Relaxed structures from a DFT study of Ni on Ge's site at the 90° Shockley partial in Ge (Fd-3m)

They can include metastable forms and reference structures, such as a clean host or a free molecule. Learned potentials proposed many of the starting structures, and made any amorphous part.

The defect in the dipole's cell (Ge575Ni, net moment 0.1 μB), relaxed in r2SCAN:
576
Lattice="19.6782 -19.7375 0.0104 21.9969 19.7375 -0.0297 0 0 16.0607" pbc="T T T"
Ge 20.514 -16.853 0.01
Ge 22.794 -16.017 0.01
Ge 15.741 -13.568 0.028
Ge 22.696 -13.557 0.008
Ge 18.053 -12.736 0.011
Ge 24.975 -12.692 0.005
Ge 11.012 -10.322 0.029
Ge 18.023 -10.268 0.01
Ge 24.947 -10.249 0.002
Ge 20.343 -9.448 0.006
Ge 20.374 -6.985 0.007
Ge 27.267 -6.991 -0.005
Ge 15.729 -6.163 0.002
Ge 22.697 -6.161 0.003
Ge 29.573 -6.189 0.017
Ge 8.615 -6.149 0.009
Ge 15.832 -3.691 0.003
Ge 22.802 -3.699 0.004
Ge 29.606 -3.744 0.028
Ge 3.832 -2.879 0.02
Ge 18.203 -2.88 0.001
Ge 25.132 -2.876 -0.005
Ge 18.519 -0.425 0.009
Ge 1.132 0.414 0.031
Ge 20.852 0.417 -0.011
Ge 7.673 2.918 -0.006
Ge 21.149 2.872 0
Ge 14.357 3.02 0.016
Ge 23.495 3.7 -0.001
Ge 37.847 3.698 -0.018
Ge 16.66 3.766 0.003
Ge 30.667 6.061 0.024
Ge 16.723 6.204 0.006
Ge 23.612 6.163 -0.001
Ge 19.029 7.007 -0.002
Ge 25.955 6.97 0.003
Ge 25.987 9.44 -0.002
Ge 12.159 9.461 -0.014
Ge 19.05 9.457 0.001
Ge 14.459 10.257 0.022
Ge 21.355 10.28 -0.007
Ge 28.321 10.254 0.011
Ge 21.318 12.74 -0.01
Ge 28.292 12.734 -0.005
Ge 16.722 13.507 -0.017
Ge 23.624 13.562 -0.011
Ge 23.526 16.024 -0.013
Ge 18.897 16.832 -0.012
Ge 3.496 -0.414 0.08
Ge 7.95 0.448 0.07
Ge 30.614 3.556 0.115
Ge 33.024 6.898 0.05
Ge 14.433 12.692 0.055
Ge 31.909 -2.965 0.154
Ge 35.551 2.878 0.237
Ge 13.924 0.641 0.274
Ge 32.461 -0.622 0.705
Ge 11.603 0.648 1.304
Ge 34.79 -0.635 1.723
Ge 11.041 3.002 1.841
Ge 12.197 -6.089 1.943
Ge 12.233 -3.582 1.875
Ge 24.334 0.406 1.938
Ni 34.095 3.482 1.949
Ge 8.718 7.069 1.938
Ge 17.073 -16.84 2.014
Ge 19.362 -16.013 2.021
Ge 19.237 -13.554 2.016
Ge 26.125 -13.524 1.998
Ge 14.461 -12.813 2.014
Ge 21.539 -12.73 2.013
Ge 14.506 -10.313 2.008
Ge 21.503 -10.272 2.01
Ge 28.377 -10.245 1.982
Ge 16.837 -9.465 2.017
Ge 30.691 -9.49 2.002
Ge 9.841 -9.445 2.026
Ge 23.805 -9.438 2.011
Ge 30.682 -7.071 2.008
Ge 16.875 -6.984 2.021
Ge 23.831 -6.986 2.01
Ge 9.844 -6.934 2.012
Ge 19.218 -6.169 2.016
Ge 26.14 -6.169 2.003
Ge 5.035 -3.691 2.034
Ge 19.325 -3.7 2.021
Ge 26.229 -3.717 2.006
Ge 35.22 -3.019 2.005
Ge 21.673 -2.874 2.009
Ge 28.537 -2.914 2.042
Ge 7.358 -2.83 2.043
Ge 14.675 -2.819 1.987
Ge 28.798 -0.457 1.965
Ge 21.964 -0.417 1.99
Ge 17.489 0.422 2.039
Ge 39.382 0.426 1.986
Ge 4.268 2.887 2.013
Ge 17.717 2.882 2.015
Ge 24.65 2.861 1.995
Ge 27.04 3.639 1.991
Ge 20.038 3.705 2.011
Ge 6.513 3.77 1.979
Ge 13.271 3.897 1.997
Ge 34.199 5.831 1.997
Ge 27.132 6.122 1.998
Ge 20.148 6.164 2.007
Ge 13.299 6.305 2.01
Ge 29.498 6.909 2.038
Ge 15.61 7.036 2.014
Ge 22.468 6.992 2.005
Ge 29.511 9.415 2.015
Ge 15.612 9.466 2.025
Ge 22.503 9.456 2.005
Ge 17.907 10.281 2.009
Ge 24.826 10.277 2.003
Ge 17.866 12.727 2.007
Ge 24.798 12.745 2.001
Ge 20.156 13.552 2
Ge 27.119 13.577 2.003
Ge 20.055 16.005 1.992
Ge 22.335 16.846 1.992
Ge 22.022 19.309 2.001
Ge 32.97 -6.274 2.099
Ge 15.176 -0.385 2.085
Ge 4.671 0.433 2.087
Ge 32.95 -3.85 2.156
Ge 7.084 -0.358 2.196
Ge 31.845 2.769 2.15
Ge 31.059 0.402 2.42
Ge 11.74 -0.359 3.607
Ge 35.455 2.885 3.726
Ge 35.762 0.393 3.792
Ge 11.129 -2.769 3.91
Ge 38.166 -0.433 3.924
Ge 27.648 0.379 3.939
Ge 9.888 3.854 3.863
Ge 9.873 6.279 3.922
Ge 20.522 -16.849 4.03
Ge 22.8 -16.009 4.032
Ge 15.728 -13.588 3.996
Ge 22.691 -13.557 4.022
Ge 18.044 -12.752 4.02
Ge 24.98 -12.727 4.016
Ge 11.008 -10.33 4.017
Ge 18.021 -10.284 4.017
Ge 24.939 -10.281 4.015
Ge 20.341 -9.461 4.018
Ge 27.232 -9.463 3.998
Ge 13.332 -9.441 4.001
Ge 20.374 -6.997 4.018
Ge 27.233 -7.035 4.009
Ge 13.35 -6.933 3.984
Ge 29.544 -6.302 4.013
Ge 22.693 -6.166 4.016
Ge 8.684 -6.062 4.031
Ge 15.71 -6.135 4.025
Ge 29.567 -3.896 4.025
Ge 36.332 -3.769 4.037
Ge 15.786 -3.651 4.034
Ge 22.797 -3.708 4.014
Ge 8.671 -3.539 4.024
Ge 3.803 -2.889 4.031
Ge 18.18 -2.865 4.03
Ge 25.116 -2.885 4.009
Ge 3.478 -0.424 4.037
Ge 25.34 -0.428 3.987
Ge 1.153 0.424 4.011
Ge 20.87 0.415 4.035
Ge 28.136 2.811 4.046
Ge 14.293 2.909 3.981
Ge 21.161 2.872 4.016
Ge 7.622 3.017 4.014
Ge 16.605 3.712 4.018
Ge 23.509 3.697 4.005
Ge 37.793 3.674 3.965
Ge 16.7 6.168 4.021
Ge 23.624 6.166 4.008
Ge 33.018 6.886 3.951
Ge 19.01 6.984 4.013
Ge 25.97 6.976 4.001
Ge 12.161 7.073 4.015
Ge 19.039 9.438 4.012
Ge 12.153 9.493 4.021
Ge 26.005 9.456 4.005
Ge 14.466 10.248 4.041
Ge 21.344 10.269 4.013
Ge 28.345 10.288 4.012
Ge 21.309 12.728 4.009
Ge 28.34 12.786 4.005
Ge 16.721 13.525 4.025
Ge 23.612 13.552 4.006
Ge 23.505 16.01 4
Ge 18.9 16.85 3.992
Ge 18.498 -0.409 4.088
Ge 14.033 0.445 4.064
Ge 30.567 3.539 4.101
Ge 30.656 6.051 4.072
Ge 14.448 12.673 4.073
Ge 31.797 -2.996 4.178
Ge 8.049 0.627 4.299
Ge 31.228 -0.64 4.702
Ge 10.359 0.638 5.341
Ge 28.912 -0.641 5.747
Ge 34.892 -0.414 5.93
Ge 39.347 0.409 5.932
Ge 10.924 2.981 5.87
Ge 34.303 3.664 5.905
Ge 17.011 -16.865 6.013
Ge 19.318 -16.029 6.028
Ge 19.221 -13.567 6.029
Ge 26.124 -13.508 6.039
Ge 14.547 -12.756 6.008
Ge 21.527 -12.744 6.031
Ge 14.523 -10.275 6.007
Ge 21.49 -10.284 6.029
Ge 28.386 -10.253 6.001
Ge 9.842 -9.461 6.029
Ge 16.854 -9.453 6.022
Ge 23.794 -9.458 6.022
Ge 30.687 -9.456 6.037
Ge 9.846 -6.95 6.032
Ge 16.888 -6.982 6.021
Ge 23.814 -7.009 6.025
Ge 30.681 -7.032 6.044
Ge 19.228 -6.169 6.024
Ge 26.119 -6.203 6.017
Ge 12.191 -6.099 6.008
Ge 26.18 -3.766 6.02
Ge 5.017 -3.712 6.029
Ge 19.339 -3.706 6.025
Ge 12.22 -3.593 5.984
Ge 28.482 -3.018 6.007
Ge 21.685 -2.875 6.023
Ge 35.17 -2.895 6.013
Ge 7.32 -2.826 6.02
Ge 21.98 -0.421 6.037
Ge 24.312 0.421 6.017
Ge 4.273 2.901 6.029
Ge 17.703 2.875 6.029
Ge 24.622 2.875 6.029
Ge 13.233 3.744 5.998
Ge 20.034 3.697 6.021
Ge 26.99 3.683 6.026
Ge 6.524 3.794 6.044
Ge 34.217 6.137 5.986
Ge 13.268 6.191 6.007
Ge 20.145 6.161 6.022
Ge 27.113 6.152 6.021
Ge 15.575 6.992 6.029
Ge 22.47 6.982 6.017
Ge 29.472 6.951 6.04
Ge 8.734 7.05 5.957
Ge 15.595 9.434 6.045
Ge 22.502 9.446 6.018
Ge 29.501 9.441 6.027
Ge 17.898 10.25 6.021
Ge 24.825 10.263 6.014
Ge 17.869 12.694 6.018
Ge 24.792 12.731 6.011
Ge 20.15 13.557 6.013
Ge 27.111 13.558 6.011
Ge 20.055 16.018 6.006
Ge 22.34 16.852 6.007
Ge 22.035 19.32 5.98
Ge 32.981 -6.256 6.086
Ge 32.955 -3.829 6.137
Ge 14.63 -2.818 6.067
Ge 6.804 -0.386 6.129
Ge 4.503 0.431 6.068
Ge 17.317 0.428 6.097
Ge 31.972 2.815 6.098
Ge 14.892 -0.348 6.203
Ge 32.604 0.403 6.419
Ge 10.228 -0.392 7.62
Ge 10.853 -2.807 7.916
Ge 27.947 0.346 7.851
Ge 36.038 0.39 7.917
Ge 9.892 3.842 7.911
Ge 20.498 -16.854 8.041
Ge 22.785 -16.017 8.043
Ge 15.727 -13.563 8.031
Ge 22.694 -13.558 8.039
Ge 18.048 -12.74 8.039
Ge 24.974 -12.692 8.037
Ge 11.009 -10.308 8.043
Ge 18.018 -10.271 8.037
Ge 24.947 -10.248 8.033
Ge 13.345 -9.464 8.02
Ge 20.34 -9.451 8.036
Ge 27.249 -9.43 8.009
Ge 13.376 -6.974 7.999
Ge 20.372 -6.987 8.037
Ge 27.269 -6.989 8.025
Ge 8.616 -6.152 8.038
Ge 15.729 -6.164 8.031
Ge 22.697 -6.163 8.034
Ge 29.577 -6.186 8.047
Ge 36.316 -3.779 8.002
Ge 8.531 -3.673 8.028
Ge 15.831 -3.692 8.033
Ge 22.804 -3.699 8.035
Ge 18.203 -2.881 8.032
Ge 25.136 -2.875 8.026
Ge 18.519 -0.426 8.041
Ge 25.521 -0.43 7.959
Ge 38.34 -0.431 7.979
Ge 20.851 0.417 8.022
Ge 28.208 2.815 7.985
Ge 35.517 2.825 7.978
Ge 7.676 2.917 8.025
Ge 21.147 2.871 8.035
Ge 14.357 3.02 8.046
Ge 23.492 3.701 8.035
Ge 37.821 3.707 8.006
Ge 16.659 3.766 8.034
Ge 30.649 6.085 8.04
Ge 16.722 6.204 8.037
Ge 23.612 6.164 8.031
Ge 9.866 6.265 7.965
Ge 33 6.921 8.011
Ge 12.165 7.04 8.009
Ge 19.028 7.009 8.03
Ge 25.956 6.972 8.031
Ge 25.986 9.441 8.029
Ge 12.159 9.462 8.017
Ge 19.049 9.459 8.033
Ge 21.354 10.282 8.024
Ge 28.321 10.254 8.038
Ge 21.316 12.742 8.021
Ge 28.293 12.733 8.025
Ge 16.719 13.519 8.012
Ge 23.622 13.564 8.02
Ge 23.522 16.026 8.017
Ge 18.894 16.838 8.012
Ge 29.611 -3.74 8.055
Ge 3.83 -2.878 8.051
Ge 3.493 -0.413 8.111
Ge 1.127 0.416 8.06
Ge 7.951 0.448 8.102
Ge 30.626 3.584 8.06
Ge 14.459 10.26 8.052
Ge 14.432 12.696 8.086
Ge 31.921 -2.974 8.181
Ge 13.924 0.641 8.305
Ge 32.481 -0.629 8.702
Ge 11.604 0.648 9.334
Ge 34.791 -0.615 9.755
Ge 12.233 -3.583 9.905
Ge 11.043 3.001 9.871
Ge 17.031 -16.854 10.045
Ge 19.229 -13.556 10.046
Ge 26.126 -13.524 10.028
Ge 14.504 -12.803 10.047
Ge 21.534 -12.733 10.043
Ge 14.499 -10.304 10.04
Ge 21.5 -10.273 10.041
Ge 28.378 -10.245 10.012
Ge 16.837 -9.468 10.048
Ge 30.692 -9.488 10.033
Ge 23.804 -9.438 10.042
Ge 30.684 -7.068 10.039
Ge 23.834 -6.985 10.041
Ge 9.846 -6.936 10.043
Ge 19.217 -6.171 10.047
Ge 26.144 -6.165 10.033
Ge 12.198 -6.09 9.973
Ge 26.237 -3.711 10.036
Ge 35.221 -3.006 10.039
Ge 21.674 -2.875 10.04
Ge 14.676 -2.819 10.018
Ge 21.967 -0.418 10.021
Ge 28.808 -0.444 9.992
Ge 24.339 0.407 9.969
Ge 39.362 0.42 10.014
Ge 4.267 2.887 10.041
Ge 17.715 2.881 10.046
Ge 24.659 2.861 10.026
Ge 34.169 3.528 10.031
Ge 27.057 3.643 10.023
Ge 20.035 3.705 10.042
Ge 6.513 3.77 10.008
Ge 13.272 3.898 10.027
Ge 34.158 6.047 10.024
Ge 27.132 6.125 10.029
Ge 20.148 6.164 10.038
Ge 13.3 6.305 10.041
Ge 15.609 7.038 10.044
Ge 22.468 6.994 10.036
Ge 8.719 7.07 9.968
Ge 29.51 9.42 10.045
Ge 22.503 9.458 10.035
Ge 17.904 10.287 10.039
Ge 24.826 10.278 10.034
Ge 17.863 12.736 10.037
Ge 24.798 12.746 10.031
Ge 20.153 13.558 10.03
Ge 27.12 13.576 10.033
Ge 20.049 16.01 10.021
Ge 22.33 16.848 10.022
Ge 22.013 19.312 10.031
Ge 19.332 -16.016 10.05
Ge 9.843 -9.449 10.057
Ge 16.873 -6.987 10.051
Ge 32.972 -6.27 10.131
Ge 5.035 -3.691 10.064
Ge 19.325 -3.702 10.051
Ge 28.55 -2.907 10.073
Ge 7.357 -2.832 10.073
Ge 15.175 -0.387 10.116
Ge 4.669 0.434 10.118
Ge 17.488 0.423 10.07
Ge 31.707 2.769 10.148
Ge 29.495 6.916 10.07
Ge 15.611 9.468 10.056
Ge 32.954 -3.844 10.192
Ge 7.084 -0.359 10.226
Ge 31.103 0.359 10.448
Ge 11.74 -0.359 11.637
Ge 11.129 -2.769 11.939
Ge 35.762 0.361 11.87
Ge 9.889 3.855 11.892
Ge 24.979 -12.726 12.045
Ge 24.94 -10.281 12.044
Ge 20.34 -9.461 12.049
Ge 27.233 -9.462 12.027
Ge 13.336 -9.438 12.042
Ge 20.375 -6.997 12.048
Ge 27.235 -7.033 12.04
Ge 13.35 -6.932 12.016
Ge 29.546 -6.299 12.044
Ge 22.694 -6.165 12.046
Ge 22.801 -3.706 12.043
Ge 25.123 -2.882 12.039
Ge 25.352 -0.424 12.017
Ge 38.174 -0.434 11.97
Ge 1.146 0.424 12.041
Ge 27.667 0.384 11.973
Ge 14.292 2.908 12.012
Ge 21.162 2.872 12.044
Ge 7.623 3.017 12.043
Ge 16.603 3.712 12.048
Ge 23.511 3.698 12.033
Ge 37.807 3.685 12.026
Ge 23.625 6.166 12.037
Ge 9.874 6.279 11.952
Ge 19.009 6.985 12.042
Ge 25.972 6.976 12.035
Ge 12.161 7.074 12.045
Ge 19.038 9.439 12.04
Ge 26.006 9.457 12.035
Ge 21.343 10.271 12.042
Ge 28.346 10.288 12.047
Ge 21.307 12.73 12.038
Ge 28.341 12.786 12.036
Ge 23.611 13.553 12.035
Ge 23.503 16.011 12.028
Ge 18.901 16.85 12.029
Ge 20.516 -16.849 12.054
Ge 22.796 -16.009 12.056
Ge 15.722 -13.583 12.057
Ge 22.691 -13.557 12.051
Ge 18.044 -12.753 12.054
Ge 11.008 -10.316 12.063
Ge 18.018 -10.284 12.052
Ge 8.686 -6.065 12.062
Ge 15.711 -6.135 12.057
Ge 29.572 -3.893 12.059
Ge 36.328 -3.757 12.078
Ge 15.787 -3.652 12.064
Ge 8.671 -3.541 12.054
Ge 3.802 -2.889 12.061
Ge 18.18 -2.865 12.059
Ge 3.474 -0.424 12.066
Ge 18.498 -0.41 12.117
Ge 14.032 0.445 12.094
Ge 20.87 0.415 12.064
Ge 28.168 2.816 12.074
Ge 35.483 2.826 12.056
Ge 30.645 6.076 12.117
Ge 16.699 6.168 12.05
Ge 33.002 6.909 12.054
Ge 12.154 9.494 12.052
Ge 14.467 10.251 12.072
Ge 14.448 12.675 12.106
Ge 16.718 13.533 12.057
Ge 31.802 -2.993 12.216
Ge 30.619 3.574 12.2
Ge 8.049 0.628 12.329
Ge 31.244 -0.638 12.759
Ge 10.359 0.638 13.371
Ge 28.917 -0.637 13.789
Ge 10.922 2.981 13.9
Ge 14.525 -10.272 14.049
Ge 28.386 -10.253 14.031
Ge 26.121 -6.201 14.047
Ge 12.191 -6.098 14.04
Ge 12.219 -3.593 14.014
Ge 28.484 -3.016 14.039
Ge 7.32 -2.825 14.049
Ge 34.899 -0.418 14.012
Ge 24.316 0.422 14.045
Ge 39.348 0.407 13.979
Ge 13.232 3.744 14.028
Ge 20.034 3.698 14.048
Ge 13.268 6.191 14.037
Ge 20.145 6.162 14.049
Ge 22.47 6.982 14.046
Ge 8.734 7.05 13.986
Ge 22.502 9.447 14.046
Ge 17.898 10.249 14.049
Ge 24.826 10.263 14.045
Ge 17.87 12.693 14.045
Ge 24.792 12.731 14.04
Ge 20.151 13.557 14.045
Ge 27.111 13.558 14.042
Ge 20.058 16.017 14.041
Ge 22.342 16.85 14.039
Ge 22.036 19.318 14.014
Ge 17.035 -16.866 14.056
Ge 19.333 -16.028 14.06
Ge 19.225 -13.566 14.065
Ge 26.124 -13.508 14.067
Ge 14.551 -12.753 14.072
Ge 21.529 -12.742 14.06
Ge 21.492 -10.283 14.059
Ge 9.844 -9.461 14.077
Ge 16.856 -9.451 14.057
Ge 23.795 -9.456 14.051
Ge 30.687 -9.455 14.067
Ge 9.846 -6.951 14.067
Ge 16.889 -6.98 14.053
Ge 23.816 -7.007 14.055
Ge 30.682 -7.032 14.076
Ge 32.981 -6.253 14.119
Ge 19.229 -6.168 14.054
Ge 26.181 -3.764 14.051
Ge 5.017 -3.713 14.057
Ge 19.34 -3.705 14.054
Ge 21.686 -2.874 14.052
Ge 35.173 -2.897 14.07
Ge 14.63 -2.818 14.097
Ge 21.983 -0.42 14.064
Ge 4.502 0.431 14.097
Ge 17.317 0.428 14.126
Ge 4.273 2.9 14.054
Ge 17.703 2.874 14.058
Ge 24.63 2.875 14.051
Ge 27.002 3.681 14.056
Ge 6.523 3.794 14.07
Ge 34.224 6.137 14.075
Ge 27.116 6.151 14.055
Ge 15.575 6.992 14.059
Ge 29.475 6.951 14.099
Ge 15.595 9.433 14.075
Ge 29.503 9.44 14.064
Ge 32.954 -3.827 14.18
Ge 6.804 -0.386 14.157
Ge 14.892 -0.348 14.233
Ge 31.983 2.82 14.22
Ge 34.322 3.665 14.175
Ge 32.612 0.403 14.485
Ge 10.228 -0.391 15.65
Ge 10.853 -2.806 15.946
Ge 27.936 0.347 15.891
Ge 9.89 3.842 15.941
Ge 27.249 -9.431 16.038
Ge 13.376 -6.973 16.031
Ge 36.323 -3.796 16.042
Ge 25.517 -0.431 15.989
Ge 38.336 -0.437 16.026
Ge 36.053 0.427 15.989
Ge 28.202 2.814 16.021
Ge 9.865 6.265 15.996
Ge 12.164 7.039 16.039
Ge 13.343 -9.464 16.06
Ge 8.53 -3.671 16.058
